Relaxed structures from a DFT study of gaseous GeFI2; name: fluorodiiodogermyl radical

They can include metastable forms and fragments. An ion may have rearranged or come apart. Learned potentials proposed many of the starting structures.

The neutral form of GeFI2 (1 F, 1 Ge and 2 I atoms, doublet), relaxed in ωB97X-D3(BJ):
4
pbc="F F F"
Ge -0.281 -0.54 0.035
F -1.376 0.396 1.014
I -0.28 0.539 -2.211
I 1.936 -0.395 1.161

The cation of GeFI2 (1 F, 1 Ge and 2 I atoms, charge +1, singlet), relaxed in ωB97X-D3(BJ):
4
pbc="F F F"
Ge -0.062 0.003 0.04
F -1.489 0.071 0.943
I -0.375 -0.009 -2.309
I 1.927 -0.065 1.326

The anion of GeFI2 (1 F, 1 Ge and 2 I atoms, charge -1, singlet), relaxed in ωB97X-D3(BJ):
4
pbc="F F F"
Ge -0.444 -0.799 0.073
F -1.328 0.464 0.999
I -0.193 0.62 -2.175
I 1.965 -0.285 1.103
